Relaxed surfaces of Nb5N6 (P63/mcm)

Miller indices refer to the conventional cell with roughly a = 5.2 Å, c = 10.4 Å. A slab's termination, or an adsorbate's site, needn't be the most stable one. Unless it was free, the lattice is the bulk crystal's, which may come from another functional.

A (10-12) slab (36 N and 30 Nb atoms), relaxed in r2SCAN:
66
Lattice="5.2103 0 0 0 13.7732 0 0 0 24.3431" pbc="T T F"
N 1.018 2.02 7.445
N 1.587 8.906 7.445
Nb 1.683 0.103 7.862
N 1.853 4.995 7.88
Nb 0.923 6.99 7.862
N 0.752 11.882 7.88
N 3.432 0.978 8.344
Nb 2.436 3.087 8.27
N 4.383 7.865 8.344
Nb 0.169 9.973 8.27
Nb 3.509 5.928 8.888
Nb 4.306 12.814 8.888
N 4.326 3.882 9.023
N 3.489 10.768 9.023
Nb 5.061 1.855 9.159
Nb 2.755 8.741 9.159
N 0.897 0.056 9.693
N 1.709 6.943 9.693
Nb 0.823 4.95 9.891
Nb 1.782 11.837 9.891
N 1.683 2.971 10.078
N 0.922 9.858 10.078
N 4.317 5.864 10.831
N 3.499 12.751 10.831
Nb 3.464 3.887 11.067
Nb 4.352 10.773 11.067
N 4.392 1.945 11.28
N 3.424 8.832 11.28
Nb 5.2 0.028 11.532
Nb 2.615 6.914 11.532
N 1.703 4.95 11.871
N 0.902 11.837 11.871
Nb 0.91 2.939 12.172
Nb 1.695 9.825 12.172
N 1.703 0.927 12.472
N 0.902 7.813 12.472
Nb 5.2 5.849 12.811
Nb 2.615 12.736 12.811
N 4.392 3.932 13.063
N 3.424 10.818 13.063
Nb 3.464 1.99 13.276
Nb 4.352 8.877 13.276
N 4.317 0.013 13.512
N 3.499 6.9 13.512
N 1.683 2.906 14.265
N 0.922 9.792 14.265
Nb 0.823 0.927 14.452
Nb 1.782 7.813 14.452
N 0.897 5.821 14.65
N 1.709 12.708 14.65
Nb 5.061 4.023 15.185
Nb 2.755 10.909 15.185
N 4.326 1.995 15.32
N 3.489 8.882 15.32
Nb 4.306 6.836 15.455
Nb 3.509 13.722 15.455
N 3.432 4.899 15.999
N 4.383 11.785 15.999
Nb 2.436 2.79 16.073
Nb 0.169 9.677 16.073
N 1.853 0.882 16.463
Nb 1.683 5.774 16.481
N 0.752 7.768 16.463
Nb 0.923 12.661 16.481
N 1.018 3.857 16.898
N 1.587 10.744 16.898

A (0001) slab (12 N and 10 Nb atoms), relaxed in r2SCAN:
22
Lattice="5.2103 0 0 -2.6052 4.5123 0 0 0 25.1847" pbc="T T F"
Nb 2.605 1.504 7.748
N 3.433 0.042 8.658
N 0.925 1.518 8.658
N 3.458 2.952 8.658
Nb -0.802 1.485 10.001
Nb 1.72 3.075 10.001
Nb -0.918 4.464 10.001
N 3.433 0.015 11.324
N 0.902 1.531 11.324
N 3.481 2.966 11.324
Nb 2.605 1.504 12.537
Nb 0 3.008 12.648
N -0.875 1.547 13.86
N 1.703 2.981 13.86
N -0.828 4.497 13.86
Nb 3.523 0.048 15.184
Nb 0.885 1.437 15.184
Nb 3.407 3.027 15.184
N -0.852 1.56 16.527
N 1.68 2.994 16.527
N -0.828 4.47 16.527
Nb 0 3.008 17.437

A (11-20) slab (48 N and 40 Nb atoms), relaxed in r2SCAN:
88
Lattice="9.0245 0 0 0 10.4047 0 0 0 26.1158" pbc="T T F"
Nb 1.497 7.804 7.608
Nb 7.528 7.804 7.608
Nb 4.512 7.804 7.707
N 0 6.437 8.278
N 2.936 6.486 8.304
N 6.088 6.486 8.304
N 2.936 9.121 8.304
N 6.088 9.121 8.304
N 0 9.17 8.278
Nb 1.541 5.268 9.316
Nb 7.483 5.268 9.316
Nb 1.541 10.339 9.316
Nb 7.483 10.339 9.316
N 0 1.264 9.846
N 0 3.938 9.846
N 2.949 1.267 10.02
N 6.075 1.267 10.02
N 2.949 3.935 10.02
N 6.075 3.935 10.02
Nb 0 7.804 10.099
Nb 3.066 7.804 10.077
Nb 5.959 7.804 10.077
Nb 4.512 2.601 10.68
Nb 1.446 2.601 10.786
Nb 7.579 2.601 10.786
N 1.515 6.491 10.904
N 7.509 6.491 10.904
N 1.515 9.116 10.904
N 7.509 9.116 10.904
N 4.512 6.476 11.019
N 4.512 9.131 11.019
Nb 3.014 0.041 11.743
Nb 6.011 0.041 11.743
Nb 3.014 5.162 11.743
Nb 6.011 5.162 11.743
N 4.512 1.307 12.507
N 4.512 3.895 12.507
N 1.545 1.285 12.583
N 7.48 1.285 12.583
N 1.545 3.917 12.583
N 7.48 3.917 12.583
Nb 1.467 7.804 12.673
Nb 7.558 7.804 12.673
Nb 4.512 7.804 12.781
Nb 0 2.601 13.335
Nb 3.046 2.601 13.443
Nb 5.979 2.601 13.443
N 2.968 6.488 13.533
N 6.057 6.488 13.533
N 2.968 9.119 13.533
N 6.057 9.119 13.533
N 0 6.509 13.609
N 0 9.098 13.609
Nb 1.499 5.243 14.372
Nb 7.526 5.243 14.372
Nb 1.499 10.364 14.372
Nb 7.526 10.364 14.372
N 0 1.274 15.097
N 0 3.928 15.097
N 2.997 1.289 15.211
N 6.027 1.289 15.211
N 2.997 3.914 15.211
N 6.027 3.914 15.211
Nb 3.066 7.804 15.33
Nb 5.958 7.804 15.33
Nb 0 7.804 15.436
Nb 1.447 2.601 16.039
Nb 4.512 2.601 16.017
Nb 7.578 2.601 16.039
N 1.563 6.47 16.096
N 7.462 6.47 16.096
N 1.563 9.138 16.096
N 7.462 9.138 16.096
N 4.512 6.467 16.269
N 4.512 9.14 16.269
Nb 2.971 0.065 16.8
Nb 6.054 0.065 16.8
Nb 2.971 5.137 16.8
Nb 6.054 5.137 16.8
N 4.512 1.235 17.838
N 1.576 1.284 17.812
N 7.448 1.284 17.812
N 1.576 3.919 17.812
N 7.448 3.919 17.812
N 4.512 3.968 17.838
Nb 0 2.601 18.408
Nb 3.016 2.601 18.508
Nb 6.009 2.601 18.508

A (11-23) slab (60 N and 50 Nb atoms), relaxed in r2SCAN:
110
Lattice="9.0245 0 0 4.5123 13.0131 0 0 0 25.1949" pbc="T T F"
N 11.867 9.044 7.848
Nb 5.885 11.287 7.785
N 6.089 9.343 8.005
N 7.448 2.633 8.2
N 1.537 2.71 8.16
N 4.517 2.663 8.199
N 9.046 9.204 8.22
Nb 5.954 1.078 8.444
Nb 9.073 1.312 8.393
N 4.548 5.72 8.446
N 7.423 5.843 8.439
N 10.631 5.807 8.441
Nb 3.045 1.161 8.465
Nb 2.936 4.106 8.519
Nb 6.102 4.122 8.526
Nb 9.066 7.139 8.684
Nb 3.107 7.331 8.69
Nb 5.965 7.431 8.706
N 7.475 11.961 8.786
N 10.552 11.981 8.81
N 4.51 12.127 8.786
Nb 10.749 9.938 9.073
Nb 7.679 9.814 9.41
N 7.522 7.843 10.127
N 10.589 7.852 10.066
N 4.517 7.816 10.159
Nb 12.064 12.446 10.32
Nb 9.008 12.46 10.304
Nb 1.548 2.549 10.384
Nb 7.565 2.588 10.409
Nb 5.974 12.462 10.399
N 3.022 1.016 10.525
N 6.029 1.038 10.464
N 9.029 1.048 10.477
N 2.987 4.181 10.539
N 6.057 4.187 10.526
N 9.034 4.096 10.626
Nb 4.515 5.704 10.75
Nb 10.494 5.727 10.685
Nb 7.576 5.756 10.654
N 9.032 10.425 10.885
N 11.959 10.366 10.873
N 6.054 10.361 10.996
Nb 2.951 8.367 11.509
Nb 6.004 8.383 11.561
N 9.036 6.203 12.221
N 2.982 6.291 12.18
N 6.063 6.292 12.167
Nb 10.469 10.891 12.412
Nb 4.503 10.958 12.399
Nb 7.559 10.908 12.457
N 9.017 12.52 12.489
N 11.964 12.459 12.544
Nb 6.059 0.984 12.573
Nb 2.965 1.077 12.622
N 7.467 2.596 12.621
N 6.07 12.477 12.574
N 1.573 2.615 12.651
N 4.52 2.554 12.706
Nb 5.978 4.166 12.738
Nb 9.033 4.116 12.796
Nb 3.068 4.183 12.783
N 7.474 8.782 13.028
N 10.554 8.782 13.015
N 4.501 8.871 12.974
Nb 7.533 6.69 13.634
Nb 10.586 6.707 13.686
N 7.483 4.713 14.199
N 4.505 4.648 14.31
N 10.602 4.708 14.322
Nb 9.022 9.369 14.445
Nb 5.961 9.317 14.541
Nb 12.067 9.347 14.51
N 4.503 10.978 14.569
N 2.996 1.023 14.731
N 6.002 1.045 14.67
N 9.02 1.012 14.718
N 7.48 10.886 14.669
N 10.55 10.893 14.656
Nb 7.563 2.611 14.795
Nb 5.971 12.486 14.786
Nb 11.989 12.525 14.811
Nb 1.473 2.628 14.875
Nb 4.528 2.613 14.891
N 9.02 7.258 15.036
N 2.947 7.222 15.129
N 6.015 7.231 15.068
Nb 5.858 5.26 15.785
Nb 2.787 5.135 16.122
N 9.027 2.946 16.409
N 2.984 3.092 16.385
N 6.061 3.113 16.409
Nb 7.572 7.643 16.489
Nb 10.429 7.743 16.505
Nb 4.47 7.935 16.511
Nb 5.98 0.9 16.73
N 8.989 9.354 16.749
Nb 7.435 10.952 16.669
Nb 10.601 10.968 16.676
Nb 8.976 0.749 16.802
Nb 3.07 0.983 16.751
N 6.113 9.231 16.756
N 11.931 9.266 16.754
N 4.49 5.87 16.975
N 6.089 12.441 16.995
N 9.02 12.411 16.996
N 11.999 12.364 17.035
N 7.448 5.731 17.19
N 10.694 6.03 17.347
Nb 7.651 3.787 17.41

A (11-22) slab (60 N and 50 Nb atoms), relaxed in r2SCAN:
110
Lattice="9.0245 0 0 0 11.6364 0 0 0 26.7127" pbc="T T F"
N 0 7.338 7.523
N 1.672 10.02 7.866
N 7.352 10.02 7.866
N 4.512 3.77 8.405
Nb 0 5.408 8.44
N 1.626 3.891 8.471
N 7.398 3.891 8.471
Nb 3.045 5.391 8.467
Nb 5.979 5.391 8.467
Nb 1.451 8.207 8.528
Nb 7.573 8.207 8.528
N 4.512 0.761 8.652
Nb 2.99 2.289 8.844
Nb 6.035 2.289 8.844
N 1.564 0.832 8.973
N 7.46 0.832 8.973
Nb 0 10.939 8.955
Nb 3.011 10.888 9.117
Nb 6.014 10.888 9.117
N 1.495 6.223 9.707
N 4.512 6.226 9.679
N 7.529 6.223 9.707
N 0 8.896 9.895
N 2.976 8.877 10.036
N 6.049 8.877 10.036
Nb 1.455 4.262 10.642
Nb 7.57 4.262 10.642
Nb 4.512 4.237 10.69
N 2.979 2.671 10.781
N 6.045 2.671 10.781
N 0 2.664 10.895
Nb 3.008 6.994 10.95
Nb 6.017 6.994 10.95
Nb 1.433 1.102 11.048
Nb 7.591 1.102 11.048
N 0 11.219 11.164
N 2.968 11.251 11.25
N 6.057 11.251 11.25
Nb 1.466 9.655 11.402
Nb 4.512 9.726 11.362
Nb 7.559 9.655 11.402
N 2.978 5.063 12.003
N 6.046 5.063 12.003
N 0 5.039 12.088
N 4.512 7.763 12.31
N 1.558 7.706 12.379
N 7.467 7.706 12.379
Nb 0 3.067 13.04
Nb 3.054 3.086 12.964
Nb 5.971 3.086 12.964
N 1.539 1.521 13.163
N 4.512 1.485 13.187
N 7.486 1.521 13.163
Nb 1.546 5.804 13.356
Nb 7.479 5.804 13.356
Nb 3.002 11.622 13.356
Nb 6.023 11.622 13.356
N 1.539 10.087 13.55
N 4.512 10.123 13.526
N 7.486 10.087 13.55
Nb 0 8.541 13.672
Nb 3.054 8.522 13.748
Nb 5.971 8.522 13.748
N 1.558 3.902 14.334
N 7.467 3.902 14.334
N 4.512 3.845 14.403
N 0 6.569 14.625
N 2.978 6.545 14.71
N 6.046 6.545 14.71
Nb 1.466 1.953 15.311
Nb 7.559 1.953 15.311
Nb 4.512 1.882 15.351
N 0 0.389 15.549
N 2.968 0.357 15.462
N 6.057 0.357 15.462
Nb 1.433 10.506 15.665
Nb 7.591 10.506 15.665
Nb 3.008 4.614 15.763
Nb 6.017 4.614 15.763
N 0 8.944 15.817
N 2.979 8.937 15.932
N 6.045 8.937 15.932
Nb 4.512 7.371 16.022
Nb 1.455 7.346 16.071
Nb 7.57 7.346 16.071
N 2.976 2.731 16.677
N 6.049 2.731 16.677
N 0 2.712 16.818
N 1.495 5.385 17.005
N 4.512 5.382 17.034
N 7.529 5.385 17.005
Nb 3.011 0.72 17.595
Nb 6.014 0.72 17.595
N 1.564 10.776 17.74
N 7.46 10.776 17.74
Nb 0 0.668 17.758
Nb 2.99 9.319 17.868
Nb 6.035 9.319 17.868
N 4.512 10.847 18.061
Nb 1.451 3.401 18.184
Nb 7.573 3.401 18.184
Nb 3.045 6.217 18.245
Nb 5.979 6.217 18.245
N 1.626 7.717 18.242
N 7.398 7.717 18.242
Nb 0 6.2 18.273
N 4.512 7.838 18.308
N 1.672 1.588 18.847
N 7.352 1.588 18.847
N 0 4.27 19.19

A (20-23) slab (72 N and 60 Nb atoms), relaxed in r2SCAN with the first 55 atoms held:
132
Lattice="5.2103 0 0 2.6052 24.825 0 0 0 27.7665" pbc="T T F"
N 4.321 13.307 11.612
Nb 0.845 2.418 11.711
Nb 5.21 5.441 11.834
N 1.779 16.379 11.772
N 6.1 19.348 11.866
Nb 4.295 8.442 11.992
Nb 5.21 11.442 12.15
N 3.495 22.36 12.118
N 1.779 0.505 12.212
Nb 6.055 14.465 12.273
N 4.321 3.576 12.372
N 3.495 6.486 12.558
N 6.036 9.557 12.718
Nb 4.365 20.422 12.656
N 1.716 12.527 12.812
Nb 5.21 23.445 12.78
Nb 3.52 1.62 12.938
Nb 2.605 4.621 13.095
N 4.321 15.539 13.064
Nb 1.76 7.644 13.219
N 3.431 18.508 13.158
N 6.1 21.58 13.317
N 6.926 24.49 13.503
Nb 3.45 13.601 13.602
N 1.779 2.736 13.663
Nb 2.605 16.623 13.726
N 0.89 5.706 13.757
Nb 6.9 19.624 13.883
N 3.495 8.717 14.009
Nb 2.605 22.625 14.041
N 4.384 11.687 14.103
Nb 0.845 0.822 14.164
N 1.716 14.758 14.263
N 6.1 17.668 14.449
Nb 4.365 6.779 14.548
N 3.431 20.74 14.609
Nb 5.21 9.802 14.671
N 4.321 23.709 14.703
Nb 6.125 12.803 14.829
N 4.321 1.896 14.955
N 3.431 4.866 15.049
Nb 5.21 15.803 14.986
Nb 4.365 18.826 15.11
N 0.89 7.937 15.209
N 1.716 10.847 15.395
Nb 6.055 24.783 15.493
Nb 2.605 2.981 15.617
N 4.384 13.918 15.555
N 3.495 16.888 15.648
Nb 1.69 5.981 15.774
Nb 2.605 8.982 15.932
N 6.1 19.899 15.9
N 6.989 22.869 15.994
Nb 3.45 12.004 16.056
N 1.716 1.116 16.154
N 4.24 6.784 7.527
N 3.298 9.649 7.573
Nb 3.519 4.946 8.108
Nb 2.722 7.863 8.222
Nb 1.863 10.758 8.308
N 3.593 0.04 8.407
N 4.467 3.025 8.408
N 1.756 5.875 8.437
N 6.085 8.904 8.763
N 3.357 11.91 8.982
Nb 5.043 1.172 9.072
Nb 6.883 23.017 9.067
Nb 5.365 6.937 9.196
Nb 0.901 4.095 9.285
Nb 4.384 10.104 9.406
N 6.817 18.065 9.353
N 5.957 21.058 9.365
N 3.416 23.965 9.43
N 1.716 2.104 9.707
N 4.326 5.216 9.938
N 3.534 8.145 9.971
Nb 6.138 16.196 9.983
Nb 5.383 19.204 10.025
Nb 2.447 0.119 10.124
N 6.108 11.2 10.206
N 1.816 14.255 10.245
Nb 4.296 22.12 10.213
Nb 3.439 3.287 10.406
N 4.389 17.153 10.365
N 3.483 20.116 10.645
Nb 2.595 12.447 10.693
Nb 1.755 9.243 10.774
N 4.283 1.349 10.875
N 6.078 23.231 10.9
Nb 3.543 15.277 11.127
Nb 2.769 18.139 11.064
N 1.716 4.337 11.201
N 0.823 7.324 11.268
N 3.521 10.402 11.385
Nb 6.978 21.296 11.355
N 0.874 4.034 16.37
Nb 6.981 17.956 16.413
N 3.423 7.085 16.505
N 4.309 10.074 16.567
Nb 3.542 23.983 16.646
Nb 2.793 21.116 16.706
Nb 5.06 2.057 16.907
N 1.675 13.069 16.899
N 6.081 16.019 16.861
Nb 4.381 5.152 17.011
N 3.488 19.139 17.12
Nb 6.018 11.138 17.353
N 4.399 22.105 17.413
N 4.465 0.188 17.525
N 3.549 3.148 17.62
Nb 4.302 17.133 17.553
Nb 5.056 14.315 17.65
Nb 5.391 20.057 17.734
N 0.871 6.236 17.824
N 1.69 9.222 17.782
Nb 6.142 23.085 17.793
N 4.304 12.311 18.066
Nb 2.001 4.245 18.161
N 3.419 15.282 18.329
N 5.96 18.199 18.396
N 6.836 21.207 18.39
Nb 3.474 10.292 18.484
Nb 2.565 7.435 18.563
Nb 2.423 13.209 18.708
Nb 6.884 16.221 18.696
N 3.475 5.519 18.988
N 4.307 8.497 19.236
N 1.822 11.372 19.34
N 6.215 14.379 19.374
Nb 5.109 6.673 19.495
Nb 6.121 9.402 19.642
N 1.513 7.481 20.309

A (11-21) slab (60 N and 50 Nb atoms), relaxed in r2SCAN with the first 44 atoms held:
110
Lattice="9.0245 0 0 4.5123 10.7259 0 0 0 28.3378" pbc="T T F"
N 2.972 4.597 11.736
N 6.053 4.597 11.736
N 9.025 4.581 11.798
N 4.512 9.859 12.137
N 7.484 9.844 12.199
N 10.565 9.844 12.199
Nb 1.504 3.148 12.291
Nb 7.52 3.148 12.291
N 6.053 7.179 12.383
N 9.025 7.163 12.444
N 11.996 7.179 12.383
N 2.972 1.7 12.845
N 6.053 1.7 12.845
N 9.025 1.715 12.784
Nb 4.512 0.215 13.298
Nb 1.464 0.198 13.366
Nb 7.561 0.198 13.366
Nb 7.52 8.195 13.554
Nb 10.529 8.195 13.554
Nb 3.049 5.466 13.742
Nb 5.976 5.466 13.742
Nb 9.025 5.449 13.81
N 4.512 3.949 14.325
N 7.484 3.964 14.264
N 10.565 3.964 14.264
N 6.053 9.211 14.726
N 9.025 9.227 14.664
N 11.996 9.211 14.726
Nb 3.008 2.516 14.818
Nb 6.016 2.516 14.818
N 7.484 6.546 14.91
N 10.565 6.546 14.91
N 4.512 6.531 14.971
N 4.512 1.083 15.311
N 1.541 1.067 15.372
N 7.484 1.067 15.372
Nb 4.512 10.308 15.825
Nb 7.561 10.291 15.893
Nb 10.488 10.291 15.893
Nb 6.016 7.562 16.081
Nb 12.033 7.562 16.081
Nb 4.512 4.817 16.337
Nb 7.561 4.834 16.269
Nb 10.488 4.834 16.269
N 9.025 8.565 7.5
Nb 7.596 9.317 8.663
Nb 10.453 9.317 8.663
Nb 9.025 6.734 8.802
Nb 3.054 6.713 8.89
Nb 5.97 6.713 8.89
N 4.512 5.111 9.115
N 7.411 5.246 9.183
N 10.638 5.246 9.183
N 9.025 10.414 9.628
N 6.087 10.477 9.685
N 11.962 10.477 9.685
Nb 2.977 3.813 9.889
Nb 6.048 3.813 9.889
N 4.512 7.779 9.91
N 7.555 7.791 9.94
N 10.494 7.791 9.94
N 4.512 2.359 10.128
N 1.585 2.345 10.351
N 7.44 2.345 10.351
Nb 9.025 0.878 10.67
Nb 3.052 0.827 10.8
Nb 5.973 0.827 10.8
Nb 5.971 8.835 10.992
Nb 12.078 8.835 10.992
Nb 7.571 6.101 11.231
Nb 10.478 6.101 11.231
Nb 4.512 6.056 11.312
N 2.988 3.334 16.773
N 6.036 3.334 16.773
N 9.025 3.344 16.822
N 4.512 8.587 17.174
Nb 1.46 1.929 17.316
Nb 7.564 1.929 17.316
N 7.467 8.583 17.255
N 10.583 8.583 17.255
N 2.966 5.917 17.454
N 6.058 5.917 17.454
N 9.025 5.841 17.587
N 9.025 0.463 17.792
N 2.983 0.438 17.9
N 6.041 0.438 17.9
Nb 9.025 9.646 18.348
Nb 5.963 9.674 18.381
Nb 12.086 9.674 18.381
Nb 3.017 4.125 18.763
Nb 6.008 4.125 18.763
Nb 7.47 6.835 18.83
Nb 10.579 6.835 18.83
Nb 9.025 4.091 18.919
N 1.556 2.626 19.291
N 7.468 2.626 19.291
N 4.512 2.798 19.555
Nb 2.995 1.268 19.702
Nb 6.029 1.268 19.702
N 7.391 5.202 19.816
N 10.658 5.202 19.816
N 9.025 7.93 19.806
N 6.04 8.011 19.828
N 12.009 8.011 19.828
N 6.132 10.561 20.415
N 9.025 10.6 20.439
N 11.917 10.561 20.415
Nb 4.512 9.166 20.698
Nb 7.528 9.084 20.782
Nb 10.522 9.084 20.782
